Relaxed crystal structures

AgCuZnSiTe4 (I-4), relaxed in r2SCAN:
{"group": "I-4", "cell": {"a": 6.07, "c": 12.248}, "sites": [["Ag", "2a", 0, 0, 0], ["Cu", "2b", 0, 0, 0.5], ["Zn", "2c", 0, 0.5, 0.25], ["Si", "2d", 0, 0.5, 0.75], ["Te", "8g", 0.2273, 0.2467, 0.6269]]}

AgCuZnSiTe4 (I-4), relaxed in r2SCAN:
{"group": "I-4", "cell": {"a": 6.186, "c": 11.776}, "sites": [["Ag", "2a", 0, 0, 0], ["Si", "2b", 0, 0, 0.5], ["Cu", "2c", 0, 0.5, 0.25], ["Zn", "2d", 0, 0.5, 0.75], ["Te", "8g", 0.2391, 0.2282, 0.6289]]}
